Relaxed surfaces of MgCd4O5 (I4/m)

Miller indices refer to the conventional cell with roughly a = 7.3 Å, c = 4.6 Å. A slab's termination, or an adsorbate's site, needn't be the most stable one. Unless it was free, the lattice is the bulk crystal's, which may come from another functional.

A (001) slab (20 Cd, 5 Mg and 25 O atoms), relaxed in r2SCAN:
50
Lattice="7.3149 0 0 0 7.3149 0 0 0 23.6262" pbc="T T F"
O 5.233 0.656 7.185
Cd 2.927 1.459 7.181
O 0.656 2.082 7.185
Cd 5.856 2.927 7.181
Cd 1.459 4.388 7.181
O 6.659 5.233 7.185
Cd 4.388 5.856 7.181
O 2.082 6.659 7.185
O 3.657 3.657 7.273
Mg 0 0 7.368
O 0 0 9.485
Cd 5.114 0.718 9.503
O 2.999 1.604 9.504
Cd 0.718 2.201 9.503
O 5.711 2.999 9.504
Mg 3.657 3.657 9.493
O 1.604 4.316 9.504
Cd 6.597 5.114 9.503
O 4.316 5.711 9.504
Cd 2.201 6.597 9.503
Mg 0 0 11.813
O 5.265 0.637 11.813
Cd 2.938 1.478 11.813
O 0.637 2.05 11.813
Cd 5.837 2.938 11.813
O 3.657 3.657 11.813
Cd 1.478 4.377 11.813
O 6.678 5.265 11.813
Cd 4.377 5.837 11.813
O 2.05 6.678 11.813
O 0 0 14.141
Cd 5.114 0.718 14.123
O 2.999 1.604 14.122
Cd 0.718 2.201 14.123
O 5.711 2.999 14.122
Mg 3.657 3.657 14.133
O 1.604 4.316 14.122
Cd 6.597 5.114 14.123
O 4.316 5.711 14.122
Cd 2.201 6.597 14.123
Mg 0 0 16.258
O 5.233 0.656 16.442
Cd 2.927 1.459 16.445
O 0.656 2.082 16.442
Cd 5.856 2.927 16.445
O 3.657 3.657 16.354
Cd 1.459 4.388 16.445
O 6.659 5.233 16.442
Cd 4.388 5.856 16.445
O 2.082 6.659 16.442

A (310) slab (20 Cd, 5 Mg and 25 O atoms), relaxed in r2SCAN:
50
Lattice="4.6231 0 0 2.3116 11.5659 0 0 0 23.9567" pbc="T T F"
O 2.312 6.903 7.246
Cd 2.312 0.042 7.333
O 4.623 0.169 7.304
Cd 2.312 4.579 7.343
Cd 4.623 6.922 7.31
O 2.312 2.317 7.388
O 4.623 4.457 7.366
Cd 2.312 9.306 7.356
Mg 4.623 2.301 7.523
O 4.623 9.283 7.482
O 4.623 2.276 9.569
Cd 2.312 6.955 9.639
O 4.623 7.106 9.607
Cd 2.312 2.303 9.677
Cd 4.623 4.66 9.674
O 2.312 9.255 9.651
Mg 4.623 9.251 9.653
O 4.623 11.396 9.698
Cd 2.312 11.539 9.681
O 2.312 4.66 9.824
O 4.623 9.216 11.809
Cd 2.312 0.012 11.998
Cd 4.623 2.33 11.989
O 2.312 2.47 11.957
Mg 2.312 4.626 11.978
O 4.623 4.626 11.978
O 2.312 6.782 12
Cd 4.623 6.922 11.968
Cd 2.312 9.241 11.959
O 4.623 0.036 12.147
O 2.312 4.593 14.133
Mg 0 0.002 14.304
O 4.623 2.147 14.35
Cd 2.312 2.298 14.318
Cd 4.623 4.592 14.283
Cd 2.312 6.95 14.28
Cd 4.623 9.279 14.276
O 2.312 9.423 14.259
O 4.623 11.564 14.306
O 4.623 6.977 14.388
Mg 4.623 6.951 16.433
O 2.312 11.536 16.475
Cd 4.623 2.331 16.647
Cd 2.312 4.673 16.614
O 4.623 4.796 16.591
O 2.312 6.935 16.569
Cd 2.312 9.211 16.623
Cd 4.623 11.512 16.601
O 2.312 2.35 16.711
O 4.623 9.083 16.653

A (100) slab (12 Cd, 3 Mg and 15 O atoms), relaxed in r2SCAN:
30
Lattice="4.6231 0 0 0 7.3149 0 0 0 24.903" pbc="T T F"
O 0 0.389 7.269
Cd 2.312 0.406 7.333
Cd 0 5.68 8.07
O 2.312 5.609 8.183
O 0 3.68 8.887
Mg 2.312 3.72 8.986
O 2.312 1.672 9.224
Cd 0 1.475 9.339
Cd 2.312 6.593 10.277
O 0 6.693 10.419
O 2.312 4.303 10.943
Cd 0 4.384 11.038
Cd 2.312 2.149 11.683
O 0 2.036 11.754
Mg 0 0 12.452
O 2.312 0 12.452
O 0 5.279 13.149
Cd 2.312 5.166 13.22
Cd 0 2.931 13.865
O 2.312 3.012 13.96
O 0 0.622 14.484
Cd 2.312 0.722 14.626
Cd 0 5.84 15.564
O 2.312 5.643 15.679
Mg 2.312 3.595 15.917
O 0 3.635 16.016
O 2.312 1.706 16.72
Cd 0 1.635 16.833
O 0 6.926 17.634
Cd 2.312 6.909 17.57
